Relaxed crystal structures

TaWRe (P4mm), relaxed in r2SCAN:
{"group": "P4mm", "cell": {"a": 3.178, "c": 9.565}, "sites": [["Ta", "1a", 0, 0, 0], ["Re", "1b", 0.5, 0.5, 0.1669], ["Ta", "1a", 0, 0, 0.3329], ["Re", "1b", 0.5, 0.5, 0.501], ["W", "1a", 0, 0, 0.6656], ["W", "1b", 0.5, 0.5, 0.827]]}

TaWOs (P4mm), relaxed in r2SCAN:
{"group": "P4mm", "cell": {"a": 3.178, "c": 9.48}, "sites": [["Ta", "1a", 0, 0, 0], ["Os", "1b", 0.5, 0.5, 0.1695], ["Ta", "1a", 0, 0, 0.3382], ["Os", "1b", 0.5, 0.5, 0.4959], ["W", "1a", 0, 0, 0.6732], ["W", "1b", 0.5, 0.5, 0.829]]}

TaReOs (Ama2), relaxed in PBE:
{"group": "Ama2", "cell": {"a": 4.533, "b": 4.77, "c": 8.823}, "sites": [["Ta", "4b", 0.25, 0.2096, 0], ["Re", "4b", 0.25, 0.19, 0.328], ["Os", "4b", 0.25, 0.1818, 0.6681]]}

TaWRe (Cmmm), relaxed in r2SCAN:
{"group": "Cmmm", "cell": {"a": 13.55, "b": 4.487, "c": 3.176}, "sites": [["W", "2a", 0, 0, 0], ["W", "2c", 0.5, 0, 0.5], ["Ta", "4g", 0.3329, 0, 0], ["Re", "4h", 0.1654, 0, 0.5]]}

TaWRe (P4mm), relaxed in r2SCAN:
{"group": "P4mm", "cell": {"a": 3.179, "c": 28.674}, "sites": [["Ta", "1a", 0, 0, 0], ["Re", "1b", 0.5, 0.5, 0.0552], ["Ta", "1a", 0, 0, 0.1112], ["Re", "1b", 0.5, 0.5, 0.1667], ["Ta", "1a", 0, 0, 0.2225], ["Re", "1b", 0.5, 0.5, 0.2782], ["Ta", "1a", 0, 0, 0.3336], ["Re", "1b", 0.5, 0.5, 0.3897], ["Ta", "1a", 0, 0, 0.4447], ["Re", "1b", 0.5, 0.5, 0.5012], ["Ta", "1a", 0, 0, 0.5558], ["Re", "1b", 0.5, 0.5, 0.6128], ["W", "1a", 0, 0, 0.6667], ["W", "1b", 0.5, 0.5, 0.7219], ["W", "1a", 0, 0, 0.777], ["W", "1b", 0.5, 0.5, 0.8319], ["W", "1a", 0, 0, 0.8876], ["W", "1b", 0.5, 0.5, 0.9416]]}

TaFeB (P-62m), no spin, relaxed in r2SCAN:
{"group": "P-62m", "cell": {"a": 5.936, "c": 3.174}, "sites": [["Ta", "3g", 0.5893, 0, 0.5], ["Fe", "3f", 0.2396, 0, 0], ["B", "2c", "1/3", "2/3", 0], ["B", "1b", 0, 0, 0.5]]}
